Relaxed structures from a DFT study of these cases:
- a Si vacancy with added H near the interface of SiO2 on Si(001) (model 3)
- a Si vacancy near the interface of SiO2 on Si(001) (model 3)

They can include metastable forms and reference structures, such as a clean host or a free molecule. Learned potentials proposed many of the starting structures, and made any amorphous part.

A periodic cell (H7O69Si132, charge -2, net moment 1 μB), relaxed in r2SCAN:
208
Lattice="10.8886 0 0 0 10.8886 0 0.5359 0.1607 30.0152" pbc="T T T"
O 2.81 8.182 0.136
O 8.319 2.693 0.232
Si 4.396 4.105 0.635
Si 1.656 7.092 0.606
Si 3.929 9.305 0.623
Si 1.287 1.281 0.717
Si 9.139 9.095 0.741
Si 7.244 1.556 0.77
Si 9.432 3.764 0.826
Si 7.452 7.373 0.761
Si 2.816 5.403 1.85
Si 5.576 8.2 1.939
Si 2.829 0.024 1.967
Si 8.324 5.51 1.958
Si 0.09 8.198 1.966
Si 5.672 2.762 2.05
Si 8.295 10.837 2.094
Si 0.04 2.609 2.174
Si 4.227 1.373 3.33
Si 1.489 4.074 3.325
Si 4.223 6.752 3.264
Si 1.457 9.555 3.346
Si 6.986 4.152 3.39
Si 9.714 6.777 3.375
Si 6.84 9.554 3.411
Si 9.628 1.256 3.519
Si 2.853 8.142 4.639
Si 2.857 2.725 4.698
Si 0.161 5.42 4.74
Si 5.563 5.451 4.719
Si 8.278 8.152 4.694
Si 5.532 0.028 4.77
Si 8.29 2.728 4.759
Si 0.145 10.835 4.816
Si 1.504 1.359 6.098
Si 6.914 1.385 6.114
Si 4.216 4.079 6.079
Si 9.68 4.059 6.104
Si 1.522 6.801 6.069
Si 6.931 6.8 6.083
Si 4.175 9.502 6.071
Si 9.631 9.482 6.112
Si 2.867 5.441 7.448
Si 8.299 5.422 7.438
Si 0.132 8.132 7.441
Si 5.556 8.155 7.438
Si 0.139 2.698 7.473
Si 5.562 2.733 7.47
Si 2.841 10.872 7.452
Si 8.286 10.887 7.45
Si 9.647 1.344 8.841
Si 4.2 1.355 8.805
Si 1.521 4.057 8.805
Si 6.945 4.078 8.829
Si 4.219 6.793 8.84
Si 9.674 6.767 8.8
Si 1.474 9.508 8.811
Si 6.904 9.531 8.791
Si 11.047 5.402 10.149
Si 8.284 8.149 10.104
Si 2.891 2.73 10.196
Si 8.278 2.701 10.211
Si 5.585 5.423 10.201
Si 2.838 8.167 10.191
Si 5.555 10.9 10.156
Si 11.018 10.861 10.191
Si 1.52 1.344 11.528
Si 9.683 4.086 11.528
Si 1.514 6.737 11.538
Si 6.96 6.822 11.513
Si 9.623 9.466 11.499
Si 4.186 9.573 11.54
Si 6.832 1.384 11.562
Si 4.312 4.009 11.604
Si 10.928 8.029 12.846
Si 5.566 8.19 12.832
Si 8.207 10.829 12.793
Si 11.047 2.701 12.862
Si 2.955 5.424 12.901
Si 8.286 5.431 12.881
Si 2.847 10.916 12.968
Si 5.726 2.813 13.095
H 7.266 4.39 13.345
Si 9.539 1.341 14.069
Si 1.403 9.409 14.109
Si 1.573 4.047 14.22
Si 4.238 1.431 14.329
Si 9.603 6.733 14.345
Si 4.345 6.82 14.266
Si 6.88 9.516 14.253
Si 10.848 10.749 15.36
Si 8.261 2.717 15.464
Si 2.812 8.151 15.497
Si 11.084 5.357 15.589
Si 5.937 5.673 15.626
Si 3.092 2.991 15.74
Si 8.228 8.173 15.658
Si 5.576 10.913 15.662
O 1.044 0.862 16.076
Si 10.049 3.595 16.729
Si 4.282 4.681 16.824
Si 7.283 1.162 16.903
Si 1.791 6.537 16.873
Si 3.99 9.628 16.859
Si 9.377 9.752 16.889
Si 0.82 2.018 17.188
O 2.342 2.595 17.211
Si 6.841 7.154 17.272
O 3.014 5.59 17.412
O 8.324 10.887 17.463
H 3.074 10.565 17.573
H 9.691 3.988 18.11
O 6.76 2.003 18.22
O 4.99 4.019 18.159
O 1.074 7.183 18.201
O 10.007 9.002 18.221
Si 5.366 8.574 18.384
O 11.217 1.234 18.535
Si 6.303 3.416 18.857
O 7.542 4.474 18.933
O 9.543 6.441 18.949
Si 10.611 7.668 18.921
Si 7.952 6.053 19.099
O 5.935 9.867 19.269
O 4.74 7.565 19.554
Si 10.908 1.241 20.104
O 5.846 3.112 20.379
O 11.03 8.115 20.434
O 9.316 1.181 20.483
O 0.642 2.6 20.698
O 7.707 6.352 20.715
Si 5.623 10.424 20.747
O 0.677 10.775 20.735
O 4.62 0.799 20.818
O 3.244 2.99 21.008
Si 4.556 7.693 21.15
Si 4.706 2.363 21.221
O 1.57 4.976 21.407
Si 10.91 9.43 21.356
O 7.013 10.926 21.393
O 3.029 7.288 21.519
Si 8.582 0.257 21.6
Si 1.767 3.354 21.558
O 4.924 9.216 21.594
O 9.328 9.708 21.621
O 5.501 6.69 21.998
Si 7.005 6.127 22.149
Si 2.317 6.082 22.317
O 6.99 4.569 22.633
O 5.185 2.556 22.767
O 0.756 9.166 22.771
O 8.761 0.958 23.048
O 1.524 2.843 23.075
O 3.457 5.246 23.114
O 1.328 6.692 23.439
O 7.714 6.97 23.353
Si 6.202 3.515 23.582
H 2.01 3.253 23.796
Si 0.657 8.07 23.942
O 10.018 7.752 24.286
O 7.203 2.563 24.428
Si 8.087 1.207 24.481
Si 3.921 5.122 24.642
O 5.347 4.378 24.663
Si 8.574 7.216 24.693
O 7.179 10.802 24.909
O 2.757 4.203 25.315
O 4.033 6.577 25.326
O 1.369 8.632 25.265
O 9.306 1.433 25.524
O 8.714 5.811 25.511
O 7.937 8.358 25.666
O 5.424 8.832 25.722
Si 6.874 9.556 25.91
H 2.836 10.603 25.867
O 0.751 2.687 26.154
Si 4.533 7.659 26.42
Si 2.141 9.44 26.428
Si 10.148 2.231 26.638
Si 2.031 3.563 26.607
O 9.349 3.608 26.978
Si 8.962 5.187 26.984
O 3.237 8.398 27.057
O 3.11 2.607 27.333
O 5.283 4.143 27.412
O 6.925 10.18 27.412
O 5.391 6.826 27.526
O 1.082 9.96 27.539
O 1.624 4.781 27.577
O 5.365 1.435 27.732
O 10.177 6.025 27.687
O 7.593 5.356 27.82
O 10.346 1.188 27.87
Si 4.562 2.809 28.011
Si 6.011 5.437 28.096
Si 6.145 0.22 28.488
Si 0.57 5.519 28.554
Si 11.017 10.765 28.571
O 9.912 9.74 29.174
O 1.37 6.715 29.286
H 7.702 7.302 29.34
O 5.091 10.174 29.287
O 7.208 0.918 29.473
O 4.412 3.104 29.594
O 10.901 4.426 29.594
H 2.345 2.382 29.738
O 5.754 5.348 29.698
O 0.961 0.336 29.87

A periodic cell (H7O69Si132, charge -2, net moment 1 μB), relaxed in r2SCAN:
208
Lattice="10.8886 0 0 0 10.8886 0 0.5359 0.1607 30.0152" pbc="T T T"
O 2.798 8.177 0.144
O 8.307 2.687 0.24
Si 4.382 4.103 0.642
Si 1.644 7.087 0.615
Si 3.919 9.299 0.63
Si 1.274 1.275 0.731
Si 9.126 9.092 0.747
Si 7.231 1.551 0.779
Si 9.42 3.758 0.835
Si 7.439 7.365 0.775
Si 2.8 5.396 1.861
Si 2.814 0.013 1.98
Si 8.309 5.5 1.974
Si 0.073 8.19 1.974
Si 5.56 8.192 1.951
Si 5.654 2.755 2.058
Si 8.277 10.829 2.104
Si 10.911 2.599 2.187
Si 4.21 1.366 3.342
Si 1.47 4.066 3.337
Si 4.202 6.745 3.278
Si 6.964 4.139 3.407
Si 9.697 6.771 3.389
Si 1.437 9.544 3.361
Si 6.823 9.545 3.423
Si 9.609 1.245 3.532
Si 2.836 2.715 4.71
Si 5.536 5.439 4.735
Si 2.826 8.126 4.657
Si 8.257 8.142 4.71
Si 8.264 2.71 4.776
Si 0.14 5.409 4.757
Si 0.119 10.818 4.832
Si 5.512 10.906 4.782
Si 1.476 1.351 6.106
Si 6.896 1.36 6.139
Si 9.648 4.05 6.115
Si 4.185 4.072 6.1
Si 1.495 6.787 6.097
Si 6.908 6.787 6.097
Si 4.153 9.489 6.079
Si 9.607 9.466 6.139
Si 5.53 8.14 7.449
Si 5.547 2.729 7.475
Si 10.988 2.683 7.478
Si 2.829 5.425 7.486
Si 8.274 5.414 7.459
Si 10.982 8.105 7.476
Si 2.812 10.856 7.452
Si 8.258 10.856 7.493
Si 4.178 1.347 8.785
Si 1.43 4.062 8.83
Si 1.446 9.495 8.817
Si 6.894 9.463 8.835
Si 9.619 1.337 8.865
Si 6.924 4.069 8.851
Si 9.632 6.744 8.853
Si 4.203 6.783 8.859
Si 2.815 2.699 10.144
Si 5.521 10.868 10.127
Si 8.285 2.729 10.242
Si 5.595 5.441 10.227
Si 10.94 5.356 10.242
Si 2.803 8.149 10.195
Si 8.223 8.053 10.212
Si 10.983 10.834 10.2
Si 1.488 1.332 11.516
Si 6.862 1.32 11.497
Si 4.174 4.064 11.498
Si 1.457 6.732 11.539
Si 9.589 9.441 11.516
Si 4.169 9.558 11.523
Si 9.541 4.111 11.719
Si 6.972 6.674 11.718
Si 5.445 2.635 12.839
Si 11.045 2.7 12.85
Si 5.564 8.203 12.812
Si 8.225 10.839 12.823
Si 2.913 5.46 12.909
Si 10.889 8.008 12.866
Si 2.815 10.889 12.935
Si 8.046 5.198 13.415
H 6.327 3.553 13.629
Si 9.595 1.333 14.089
Si 1.386 9.401 14.101
Si 1.557 4.056 14.218
Si 4.289 6.91 14.246
Si 6.882 9.517 14.245
Si 4.169 1.376 14.356
Si 9.597 6.72 14.4
Si 8.384 2.9 15.323
Si 5.993 5.789 15.443
Si 10.906 10.769 15.355
Si 2.817 8.229 15.503
Si 11.135 5.392 15.627
Si 5.636 10.959 15.648
Si 3.106 3.025 15.715
Si 8.265 8.227 15.67
O 1.115 0.873 16.074
Si 10.136 3.597 16.739
Si 4.383 4.723 16.696
Si 7.383 1.3 16.784
Si 1.861 6.581 16.859
Si 4.036 9.691 16.856
Si 9.427 9.815 16.872
Si 0.893 2.025 17.194
O 2.414 2.621 17.205
Si 6.862 7.176 17.233
O 3.148 5.667 17.315
O 8.411 0.129 17.373
H 3.139 10.626 17.593
O 5.108 4.108 18.036
O 6.85 2.082 18.135
H 9.717 3.951 18.114
O 1.132 7.201 18.198
O 10.055 9.054 18.207
Si 5.391 8.586 18.362
O 0.414 1.231 18.542
Si 6.374 3.475 18.789
O 7.616 4.517 18.924
O 9.58 6.498 18.919
Si 10.663 7.712 18.897
Si 7.993 6.102 19.077
O 6.002 9.863 19.243
O 4.75 7.593 19.536
Si 10.949 1.26 20.102
O 5.856 3.157 20.288
O 11.082 8.147 20.414
O 9.353 1.199 20.466
O 4.66 0.832 20.733
O 0.662 2.632 20.688
O 7.736 6.403 20.694
Si 5.659 10.451 20.704
O 0.71 10.804 20.76
O 3.268 3.018 20.95
Si 4.736 2.396 21.143
Si 4.577 7.731 21.133
Si 10.933 9.449 21.35
O 1.604 5.003 21.394
O 7.038 10.963 21.365
Si 1.803 3.38 21.533
O 3.056 7.319 21.518
Si 8.61 0.27 21.575
O 4.94 9.261 21.559
O 9.343 9.714 21.578
O 5.533 6.738 21.983
Si 7.034 6.165 22.127
Si 2.346 6.108 22.31
O 7.003 4.603 22.601
O 5.221 2.582 22.689
O 0.746 9.177 22.778
O 8.792 0.939 23.038
O 1.584 2.855 23.048
O 3.483 5.268 23.109
O 7.751 6.988 23.341
O 1.352 6.71 23.432
Si 6.22 3.53 23.535
H 2.056 3.272 23.775
Si 0.673 8.079 23.948
O 10.046 7.741 24.323
O 7.222 2.569 24.371
Si 8.097 1.21 24.458
O 5.358 4.361 24.636
Si 3.939 5.121 24.637
Si 8.586 7.225 24.699
O 7.177 10.816 24.901
O 2.767 4.21 25.311
O 4.059 6.569 25.333
O 1.4 8.653 25.258
O 9.304 1.44 25.514
O 8.695 5.82 25.522
O 7.945 8.377 25.657
O 5.43 8.835 25.72
Si 6.876 9.57 25.905
H 2.853 10.617 25.911
O 0.752 2.691 26.138
Si 4.546 7.659 26.426
Si 2.154 9.444 26.444
Si 10.151 2.232 26.629
Si 2.03 3.568 26.598
O 9.353 3.608 26.974
Si 8.956 5.185 26.99
O 3.248 8.392 27.064
O 3.103 2.611 27.33
O 5.274 4.147 27.414
O 6.918 10.19 27.408
O 5.405 6.831 27.534
O 1.611 4.778 27.573
O 1.081 9.943 27.551
O 5.354 1.435 27.74
O 10.17 6.023 27.694
O 7.591 5.339 27.835
O 10.352 1.182 27.856
Si 4.553 2.812 28.013
Si 6.008 5.434 28.105
Si 6.135 0.219 28.493
Si 0.562 5.512 28.56
Si 11.012 10.761 28.572
O 9.902 9.742 29.18
O 1.364 6.706 29.293
O 5.084 10.168 29.294
H 7.685 7.292 29.355
O 7.197 0.914 29.481
O 4.399 3.107 29.596
O 10.89 4.422 29.602
O 5.743 5.345 29.706
H 2.341 2.383 29.763
O 0.953 0.338 29.871

A periodic cell (H7O69Si132, charge -1), relaxed in r2SCAN:
208
Lattice="10.8886 0 0 0 10.8886 0 0.5359 0.1607 30.0152" pbc="T T T"
O 8.357 2.683 0.247
O 2.852 8.167 0.154
Si 4.447 4.098 0.64
Si 1.698 7.078 0.619
Si 3.965 9.293 0.638
Si 1.327 1.26 0.718
Si 9.181 9.083 0.749
Si 7.281 1.546 0.779
Si 9.477 3.747 0.836
Si 7.498 7.355 0.769
Si 2.864 5.389 1.859
Si 5.621 8.185 1.942
Si 8.373 5.496 1.969
Si 0.134 8.188 1.977
Si 2.865 10.896 1.982
Si 5.719 2.755 2.067
Si 8.336 10.823 2.1
Si 0.085 2.587 2.18
Si 4.272 1.358 3.337
Si 1.537 4.054 3.326
Si 4.273 6.737 3.271
Si 7.042 4.138 3.407
Si 9.763 6.763 3.384
Si 1.502 9.538 3.362
Si 6.885 9.536 3.414
Si 9.675 1.235 3.524
Si 2.904 8.125 4.648
Si 2.903 2.709 4.704
Si 0.215 5.402 4.742
Si 5.612 5.437 4.727
Si 8.325 8.136 4.697
Si 8.352 2.709 4.771
Si 0.191 10.82 4.826
Si 5.579 10.898 4.773
Si 1.556 1.342 6.106
Si 6.963 1.368 6.112
Si 9.756 4.034 6.117
Si 4.265 4.062 6.083
Si 1.575 6.779 6.074
Si 6.985 6.782 6.09
Si 4.229 9.482 6.08
Si 9.677 9.465 6.115
Si 8.355 5.389 7.43
Si 0.181 8.111 7.434
Si 5.611 8.135 7.45
Si 8.336 10.879 7.448
Si 0.225 2.687 7.505
Si 5.609 2.711 7.469
Si 2.925 5.425 7.457
Si 2.893 10.854 7.456
Si 4.253 1.337 8.813
Si 9.7 1.334 8.836
Si 6.993 4.053 8.822
Si 9.732 6.729 8.779
Si 1.521 9.489 8.8
Si 6.961 9.521 8.789
Si 1.629 4.04 8.856
Si 4.271 6.772 8.854
Si 0.223 5.388 10.149
Si 8.343 8.115 10.064
Si 8.321 2.683 10.208
Si 5.655 5.4 10.209
Si 2.881 8.152 10.186
Si 0.185 10.851 10.17
Si 5.582 10.861 10.159
Si 3.019 2.71 10.273
Si 9.704 9.404 11.434
Si 1.563 1.335 11.521
Si 9.732 4.07 11.507
Si 1.589 6.711 11.537
Si 6.996 6.836 11.491
Si 6.924 1.291 11.551
Si 4.213 9.549 11.553
Si 4.484 4.011 11.726
Si 8.255 10.683 12.732
Si 11.062 2.669 12.843
Si 8.41 5.52 12.816
Si 5.567 8.145 12.84
Si 11.021 8.05 12.819
Si 3.016 5.406 12.924
Si 2.878 10.923 12.965
Si 5.865 2.598 13.238
H 7.494 4.633 13.574
Si 9.521 1.256 13.963
Si 1.43 9.447 14.119
Si 1.561 4.057 14.176
Si 6.862 9.484 14.245
Si 4.345 6.806 14.316
Si 9.654 6.826 14.312
Si 4.178 1.4 14.456
Si 7.926 2.569 15.062
Si 10.811 10.735 15.352
Si 11.027 5.354 15.515
Si 2.77 8.118 15.5
Si 5.883 5.636 15.702
Si 8.19 8.158 15.659
Si 5.488 10.799 15.694
Si 2.966 3.044 15.799
O 0.94 0.889 16.104
Si 9.707 3.615 16.369
Si 7.157 1.154 16.801
Si 4.196 4.708 16.906
Si 1.699 6.526 16.87
Si 3.91 9.554 16.925
Si 9.309 9.77 16.863
Si 0.538 2.106 17.101
O 2.019 2.786 17.179
O 8.304 0.101 17.349
Si 6.803 7.156 17.288
O 2.918 5.617 17.467
H 3.002 10.552 17.566
H 9.175 4.045 17.675
O 6.723 2.104 18.06
O 0.966 7.248 18.135
O 4.891 4.049 18.246
O 9.882 9.038 18.226
Si 5.346 8.573 18.439
O 10.923 1.424 18.484
Si 6.244 3.427 18.859
O 9.49 6.442 18.935
Si 10.52 7.701 18.905
O 7.462 4.497 18.992
Si 7.9 6.069 19.132
O 5.89 9.888 19.304
O 4.783 7.533 19.602
Si 10.789 1.319 20.079
O 5.84 2.987 20.355
O 10.971 8.145 20.401
O 9.224 1.265 20.541
O 0.579 10.815 20.596
O 0.621 2.624 20.675
O 7.681 6.393 20.738
Si 5.575 10.421 20.799
O 4.534 0.764 20.88
O 3.227 3.012 20.996
Si 4.665 2.339 21.237
Si 4.556 7.668 21.195
Si 10.855 9.482 21.297
O 1.536 4.987 21.409
O 6.954 10.957 21.438
Si 1.745 3.366 21.549
O 3.019 7.278 21.509
Si 8.525 0.291 21.638
O 4.914 9.192 21.635
O 9.276 9.746 21.583
O 5.49 6.671 22.06
Si 7.006 6.126 22.183
Si 2.277 6.097 22.32
O 6.995 4.554 22.62
O 0.734 9.24 22.697
O 5.159 2.572 22.77
O 8.741 0.94 23.098
O 1.505 2.834 23.058
O 3.4 5.26 23.135
O 1.279 6.757 23.402
O 7.736 6.955 23.375
Si 6.189 3.519 23.582
H 1.995 3.229 23.786
Si 0.647 8.16 23.892
O 10.009 7.873 24.275
O 7.173 2.563 24.441
Si 8.061 1.211 24.525
O 5.343 4.41 24.644
Si 3.902 5.126 24.65
Si 8.604 7.247 24.703
O 7.154 10.806 24.948
O 1.406 8.734 25.184
O 2.768 4.171 25.323
O 4.008 6.575 25.343
O 8.818 5.848 25.513
O 9.276 1.451 25.568
O 7.922 8.351 25.686
O 5.41 8.831 25.752
Si 6.862 9.549 25.938
H 2.884 10.649 25.91
O 0.757 2.669 26.173
Si 4.506 7.659 26.437
Si 2.15 9.482 26.407
Si 2.037 3.55 26.619
Si 10.146 2.243 26.666
O 9.373 3.635 27.003
Si 8.991 5.216 26.994
O 3.202 8.403 27.051
O 3.116 2.608 27.368
O 5.292 4.14 27.416
O 6.936 10.164 27.442
O 1.062 9.98 27.501
O 1.625 4.786 27.564
O 5.352 6.825 27.553
O 5.384 1.431 27.74
O 7.59 5.396 27.771
O 10.183 6.041 27.751
O 10.34 1.205 27.905
Si 4.58 2.806 28.021
Si 6.015 5.442 28.089
Si 6.162 0.22 28.503
Si 0.596 5.514 28.572
Si 11.031 10.773 28.568
O 9.943 9.737 29.188
O 1.411 6.699 29.308
O 5.107 10.182 29.311
H 7.751 7.275 29.35
O 7.227 0.918 29.489
O 4.457 3.093 29.611
O 10.955 4.407 29.614
O 5.802 5.336 29.7
H 2.401 2.374 29.762
O 1.008 0.326 29.856

A periodic cell (H7O69Si132, charge -1), relaxed in r2SCAN:
208
Lattice="10.8886 0 0 0 10.8886 0 0.5359 0.1607 30.0152" pbc="T T T"
O 2.826 8.152 0.157
O 8.333 2.666 0.253
Si 4.406 4.089 0.642
Si 1.67 7.064 0.621
Si 3.943 9.277 0.637
Si 1.3 1.241 0.732
Si 9.146 9.068 0.747
Si 7.253 1.533 0.782
Si 9.452 3.734 0.839
Si 7.467 7.333 0.781
Si 2.826 5.373 1.867
Si 8.338 5.47 1.985
Si 0.097 8.167 1.977
Si 5.587 8.162 1.953
Si 2.837 10.872 1.99
Si 5.676 2.734 2.06
Si 8.299 10.803 2.104
Si 0.055 2.571 2.188
Si 4.239 1.337 3.343
Si 1.501 4.036 3.338
Si 4.233 6.714 3.281
Si 6.993 4.103 3.415
Si 9.729 6.743 3.393
Si 1.464 9.512 3.367
Si 6.852 9.513 3.423
Si 9.64 1.212 3.527
Si 2.865 2.684 4.71
Si 5.567 5.408 4.737
Si 2.857 8.092 4.66
Si 8.287 8.111 4.711
Si 8.296 2.665 4.78
Si 0.172 5.377 4.756
Si 0.146 10.787 4.833
Si 5.54 10.871 4.782
Si 1.507 1.316 6.102
Si 6.933 1.303 6.146
Si 4.222 4.032 6.1
Si 9.68 4.013 6.108
Si 1.531 6.749 6.098
Si 6.94 6.754 6.098
Si 9.641 9.429 6.138
Si 4.186 9.453 6.08
Si 2.842 10.819 7.446
Si 11.016 2.646 7.47
Si 5.586 2.68 7.47
Si 2.872 5.387 7.483
Si 8.307 5.376 7.452
Si 5.561 8.102 7.453
Si 11.019 8.071 7.47
Si 8.289 10.792 7.512
Si 4.221 1.295 8.777
Si 1.479 4.014 8.813
Si 6.958 4.028 8.839
Si 9.669 6.705 8.841
Si 1.482 9.458 8.812
Si 9.65 1.296 8.855
Si 4.236 6.75 8.864
Si 6.924 9.391 8.87
Si 2.862 2.651 10.124
Si 5.552 10.817 10.138
Si 8.311 2.683 10.229
Si 5.617 5.376 10.222
Si 11.021 5.351 10.205
Si 2.841 8.121 10.199
Si 11.011 10.794 10.184
Si 8.263 7.957 10.253
Si 1.56 1.262 11.479
Si 6.877 1.292 11.497
Si 4.188 4.028 11.496
Si 9.618 9.401 11.502
Si 4.228 9.486 11.544
Si 9.681 4.035 11.635
Si 1.503 6.713 11.551
Si 6.987 6.536 11.768
Si 5.437 2.594 12.842
Si 0.274 2.659 12.807
Si 8.242 10.799 12.792
Si 2.957 5.442 12.921
Si 10.925 8.001 12.862
Si 5.607 8.114 12.859
Si 2.855 10.842 12.931
Si 8.321 5.071 13.355
H 6.261 3.499 13.695
Si 9.639 1.337 13.974
Si 1.401 9.403 14.107
Si 1.586 4.062 14.222
Si 6.895 9.506 14.235
Si 4.318 6.858 14.314
Si 4.119 1.389 14.364
Si 9.625 6.75 14.419
Si 8.444 2.999 15.104
Si 10.9 10.793 15.332
Si 2.844 8.24 15.515
Si 0.285 5.442 15.605
Si 5.955 5.73 15.613
Si 5.602 10.958 15.591
Si 8.236 8.233 15.695
Si 3.088 3.063 15.781
O 1.08 0.904 16.074
Si 7.289 1.417 16.626
Si 10.092 3.679 16.652
Si 9.372 9.896 16.834
Si 4.298 4.783 16.855
Si 1.827 6.653 16.889
Si 4.034 9.726 16.874
O 8.398 0.31 17.182
Si 0.809 2.057 17.182
O 2.318 2.67 17.234
Si 6.826 7.222 17.28
O 3.037 5.703 17.443
H 3.115 10.696 17.535
O 6.804 2.249 17.943
H 9.532 4.01 17.977
O 1.036 7.36 18.134
O 4.989 4.181 18.221
O 9.936 9.178 18.22
Si 5.383 8.652 18.407
O 11.17 1.291 18.515
Si 6.335 3.529 18.808
O 9.537 6.579 18.898
Si 10.58 7.828 18.884
O 7.567 4.581 18.953
Si 7.962 6.162 19.115
O 5.99 9.928 19.284
O 4.742 7.644 19.559
Si 10.916 1.323 20.102
O 5.931 3.032 20.288
O 11.034 8.229 20.391
O 9.332 1.282 20.51
O 0.699 2.684 20.627
O 7.753 6.445 20.733
O 0.689 10.865 20.738
O 4.608 0.82 20.815
Si 5.651 10.476 20.767
O 3.311 3.077 20.918
Si 4.744 2.395 21.166
Si 4.583 7.744 21.164
O 7.026 0.139 21.401
O 1.617 5.038 21.374
Si 10.916 9.516 21.353
Si 1.834 3.418 21.497
O 3.057 7.352 21.536
Si 8.597 0.339 21.616
O 4.982 9.256 21.613
O 9.332 9.786 21.597
O 5.526 6.718 21.982
Si 7.036 6.175 22.158
Si 2.337 6.136 22.316
O 7.019 4.607 22.609
O 5.214 2.617 22.707
O 0.753 9.22 22.761
O 1.608 2.859 22.998
O 8.786 0.991 23.079
O 3.461 5.292 23.122
O 1.322 6.741 23.414
O 7.73 7 23.376
Si 6.221 3.553 23.558
H 2.074 3.255 23.74
Si 0.666 8.121 23.934
O 10.032 7.804 24.299
O 7.199 2.586 24.414
Si 8.078 1.229 24.501
O 5.361 4.408 24.64
Si 3.925 5.135 24.648
Si 8.597 7.248 24.715
O 7.165 10.821 24.914
O 1.407 8.68 25.242
O 2.772 4.19 25.306
O 4.025 6.578 25.354
O 8.752 5.842 25.529
O 9.278 1.444 25.565
O 7.949 8.383 25.683
O 5.429 8.83 25.732
Si 6.872 9.57 25.917
H 2.857 10.639 25.915
O 0.752 2.674 26.143
Si 4.533 7.665 26.44
Si 2.154 9.463 26.438
Si 2.029 3.557 26.595
Si 10.152 2.237 26.658
O 9.372 3.625 26.998
Si 8.971 5.201 27
O 3.24 8.412 27.072
O 3.102 2.608 27.342
O 5.275 4.141 27.418
O 6.921 10.186 27.421
O 1.072 9.954 27.541
O 1.605 4.777 27.557
O 5.383 6.829 27.551
O 10.169 6.033 27.739
O 5.355 1.428 27.75
O 7.586 5.355 27.811
O 10.358 1.195 27.893
Si 4.555 2.806 28.018
Si 6.006 5.433 28.102
Si 6.141 0.215 28.501
Si 0.576 5.502 28.567
Si 11.016 10.758 28.58
O 9.911 9.729 29.186
O 1.393 6.684 29.303
O 5.099 10.161 29.311
H 7.717 7.251 29.363
O 7.208 0.908 29.487
O 4.41 3.097 29.604
O 10.924 4.402 29.614
O 5.764 5.332 29.709
H 2.372 2.34 29.761
O 0.965 0.306 29.887
